Relaxed crystal structures

CaYBiSe4 (Pnma), relaxed in r2SCAN+rVV10:
{"group": "Pnma", "cell": {"a": 13.645, "b": 4.064, "c": 13.783}, "sites": [["Ca", "4c", 0.3732, 0.25, 0.415], ["Y", "4c", 0.1481, 0.25, 0.1969], ["Bi", "4c", 0.1081, 0.25, 0.5834], ["Se", "4c", 0.25, 0.25, 0.019], ["Se", "4c", 0.0349, 0.25, 0.3752], ["Se", "4c", 0.2174, 0.25, 0.7638], ["Se", "4c", 0.4708, 0.25, 0.6159]]}

Ca3Bi2Se6 (R-3m), relaxed in r2SCAN+rVV10:
{"group": "R-3m", "cell": {"a": 4.166, "c": 60.122}, "sites": [["Ca", "3a", 0, 0, 0], ["Ca", "6c", 0, 0, 0.2765], ["Bi", "6c", 0, 0, 0.451], ["Se", "6c", 0, 0, 0.3618], ["Se", "6c", 0, 0, 0.085], ["Se", "6c", 0, 0, 0.1902]]}
